Relaxed surfaces of Nb3C2Al2 (P-6m2)

Miller indices refer to the conventional cell with roughly a = 3.1 Å, c = 12.3 Å. A slab's termination, or an adsorbate's site, needn't be the most stable one. Unless it was free, the lattice is the bulk crystal's, which may come from another functional.

A (0001) slab (2 Al, 2 C and 3 Nb atoms), relaxed in r2SCAN:
7
Lattice="3.1167 0 0 -1.5583 2.6991 0 0 0 24.3791" pbc="T T F"
Al 0 0 7.401
Nb 1.558 0.9 9.606
C 0 1.799 10.813
Nb 0 0 12.19
C 0 1.799 13.566
Nb 1.558 0.9 14.773
Al 0 0 16.978

A (0001) slab with H added as an adsorbate (6 Al, 6 C, 1 H and 9 Nb atoms), relaxed in r2SCAN with the first 15 atoms held:
22
Lattice="0 5.3983 0 -4.675 2.6991 0 0 0 24.3791" pbc="T T F"
Al 0 0 6.151
Al -1.558 2.699 6.151
Al -3.117 5.398 6.151
Nb -1.558 0.9 8.356
Nb -3.117 3.599 8.356
Nb 0 3.599 8.356
C -3.117 1.799 9.563
C 0 1.799 9.563
C -1.558 4.499 9.563
Nb 0 0 10.94
Nb -1.558 2.699 10.94
Nb -3.117 5.398 10.94
C -3.117 1.799 12.316
C 0 1.799 12.316
C -1.558 4.499 12.316
Nb -1.558 0.899 13.507
Nb -3.117 3.598 13.507
Nb 0 3.6 13.507
Al -1.558 2.699 15.664
Al -3.117 5.398 15.664
Al 0 0 15.778
H 0 0 17.367

A (0001) slab with H added as an adsorbate (6 Al, 6 C, 1 H and 9 Nb atoms), relaxed in r2SCAN with the first 15 atoms held:
22
Lattice="0 5.3983 0 -4.675 2.6991 0 0 0 24.3791" pbc="T T F"
Al 0 0 6.151
Al -1.558 2.699 6.151
Al -3.117 5.398 6.151
Nb -1.558 0.9 8.356
Nb -3.117 3.599 8.356
Nb 0 3.599 8.356
C -3.117 1.799 9.563
C 0 1.799 9.563
C -1.558 4.499 9.563
Nb 0 0 10.94
Nb -1.558 2.699 10.94
Nb -3.117 5.398 10.94
C -3.117 1.799 12.316
C 0 1.799 12.316
C -1.558 4.499 12.316
Nb -3.117 3.599 13.463
Nb 0 3.599 13.463
Nb -1.558 0.9 13.675
H -1.558 0.9 15.576
Al -4.368 2.522 15.733
Al -1.558 3.054 15.733
Al -3.424 5.221 15.733
